Relaxed structures: Im-3m Li(110) on P63/mmc Ti2AlN(10-10)

9 cells of Li(110) on 2 of Ti2AlN(10-10), with [1-13] along [1-210]; the film is strained by +4.8% and +0.6% in the plane and −3.2% along its normal. The learned potential PET-MAD placed the film on the substrate, for up to three pairs of terminations. DFT then relaxed up to 6 Å on each side of the interface, with the rest of the substrate held and the rest of the film rigid, and the same atoms of each slab alone.

The interface (Al20Li45N20Ti40), relaxed in r2SCAN+rVV10:
125
Lattice="5.9503 0 0 0 13.6051 0 0 0 38.4" pbc="T T F"
Al 0.002 10.201 7.425
Al 2.977 10.201 7.425
Ti 1.49 7.944 8.157
Ti 4.465 7.944 8.157
Ti 1.492 12.457 8.16
Ti 4.468 12.457 8.16
N 0.001 0.047 8.783
N 2.977 0.047 8.783
N 0.003 6.752 8.784
N 2.978 6.752 8.784
Ti 1.489 1.142 9.698
Ti 4.464 1.142 9.698
Ti 1.491 5.659 9.698
Ti 4.466 5.659 9.698
Al 1.489 10.204 9.805
Al 4.464 10.204 9.805
Al 0.003 3.402 10.583
Al 2.978 3.402 10.583
Ti 0.001 7.959 10.585
Ti 2.976 7.959 10.585
Ti 0 12.447 10.586
Ti 2.975 12.447 10.586
N 1.488 0.016 11.426
N 4.463 0.016 11.426
N 1.488 6.785 11.426
N 4.463 6.785 11.426
Ti 0.001 1.163 12.293
Ti 2.976 1.163 12.293
Ti 0.001 5.64 12.291
Ti 2.976 5.64 12.291
Al 0 10.204 12.292
Al 2.975 10.204 12.292
Al 1.488 3.401 13.134
Al 4.463 3.401 13.134
Ti 1.488 7.973 13.134
Ti 4.463 7.973 13.134
Ti 1.488 12.435 13.134
Ti 4.463 12.435 13.134
N 0 0 13.993
N 2.975 0 13.993
N 0 6.803 13.993
N 2.975 6.803 13.993
Ti 1.489 1.157 14.867
Ti 4.465 1.157 14.867
Ti 1.486 5.646 14.867
Ti 4.462 5.646 14.867
Al 1.487 10.204 14.854
Al 4.465 10.204 14.854
Al 0.001 3.401 15.69
Al 2.975 3.401 15.701
Ti 2.971 7.974 15.688
Ti 5.948 7.987 15.694
Ti 0.003 12.421 15.694
Ti 2.979 12.434 15.688
N 1.487 6.836 16.574
N 4.453 6.835 16.571
N 1.498 13.572 16.571
N 4.464 13.57 16.574
Ti 0.006 1.135 17.419
Ti 2.982 1.163 17.432
Ti 2.969 5.639 17.433
Ti 5.946 5.668 17.419
Al 0.001 10.204 17.436
Al 2.976 10.203 17.366
Al 1.445 3.407 18.147
Al 4.506 3.397 18.143
Ti 1.488 7.957 18.288
Ti 4.44 7.957 18.278
Ti 4.463 12.448 18.287
Ti 1.511 12.451 18.278
N 2.961 6.896 19.24
N 5.934 6.932 19.216
N 0.02 13.476 19.215
N 2.99 13.51 19.239
Ti 1.496 1.112 19.861
Ti 4.501 1.096 19.886
Ti 1.45 5.704 19.894
Ti 4.459 5.693 19.857
Li 2.955 10.206 20.114
Al 2.979 3.403 20.416
Al 5.935 3.395 20.594
Li 5.902 8.241 20.883
Li 0.042 12.164 20.891
Li 2.944 7.675 21.189
Li 3.007 12.739 21.199
Li 0.972 1.527 22.477
Li 4.078 2.129 22.454
Li 1.745 4.583 22.454
Li 4.802 5.18 22.47
Li 4.438 10.518 23.149
Li 1.45 9.81 23.174
Li 0.765 6.921 23.747
Li 5.066 13.408 23.803
Li 3.832 7.708 23.901
Li 2.004 12.617 23.881
Li 5.886 3.367 24.372
Li 2.624 1.894 24.535
Li 3.193 4.819 24.549
Li 0.929 1.084 26.395
Li 4.235 2.595 26.395
Li 1.59 4.107 26.395
Li 4.896 5.619 26.395
Li 2.251 7.13 26.395
Li 5.557 8.642 26.395
Li 2.912 10.154 26.395
Li 0.268 11.665 26.395
Li 3.573 13.177 26.395
Li 5.23 0.318 28.754
Li 2.586 1.83 28.754
Li 5.891 3.341 28.754
Li 3.247 4.853 28.754
Li 0.602 6.365 28.754
Li 3.908 7.877 28.754
Li 1.264 9.388 28.754
Li 4.569 10.9 28.754
Li 1.925 12.412 28.754
Li 0.928 1.079 31.067
Li 4.234 2.591 31.067
Li 1.59 4.103 31.067
Li 4.895 5.614 31.067
Li 2.251 7.126 31.067
Li 5.556 8.638 31.067
Li 2.912 10.15 31.067
Li 0.267 11.661 31.067
Li 3.573 13.173 31.067

The strained slab of Im-3m Li(110) alone (Li45), relaxed in r2SCAN+rVV10:
45
Lattice="5.9503 0 0 0 13.6051 0 0 0 22.4" pbc="T T F"
Li 0.932 1.077 6.53
Li 4.238 2.588 6.53
Li 1.593 4.1 6.53
Li 4.899 5.612 6.53
Li 2.254 7.123 6.53
Li 5.56 8.635 6.53
Li 2.916 10.147 6.53
Li 0.271 11.658 6.53
Li 3.577 13.17 6.53
Li 5.233 0.317 8.843
Li 2.589 1.829 8.843
Li 5.894 3.34 8.843
Li 3.25 4.852 8.843
Li 0.605 6.364 8.843
Li 3.911 7.875 8.843
Li 1.266 9.387 8.843
Li 4.572 10.899 8.843
Li 1.928 12.41 8.843
Li 0.933 1.079 11.198
Li 4.239 2.591 11.198
Li 1.594 4.103 11.198
Li 4.9 5.614 11.198
Li 2.256 7.126 11.198
Li 5.561 8.638 11.198
Li 2.917 10.15 11.198
Li 0.272 11.661 11.198
Li 3.578 13.173 11.198
Li 5.235 0.314 13.556
Li 2.59 1.826 13.556
Li 5.896 3.337 13.556
Li 3.251 4.849 13.556
Li 0.607 6.361 13.556
Li 3.912 7.872 13.556
Li 1.268 9.384 13.556
Li 4.574 10.896 13.556
Li 1.929 12.407 13.556
Li 0.933 1.075 15.87
Li 4.238 2.587 15.87
Li 1.594 4.099 15.87
Li 4.9 5.61 15.87
Li 2.255 7.122 15.87
Li 5.561 8.634 15.87
Li 2.916 10.146 15.87
Li 0.272 11.657 15.87
Li 3.577 13.169 15.87
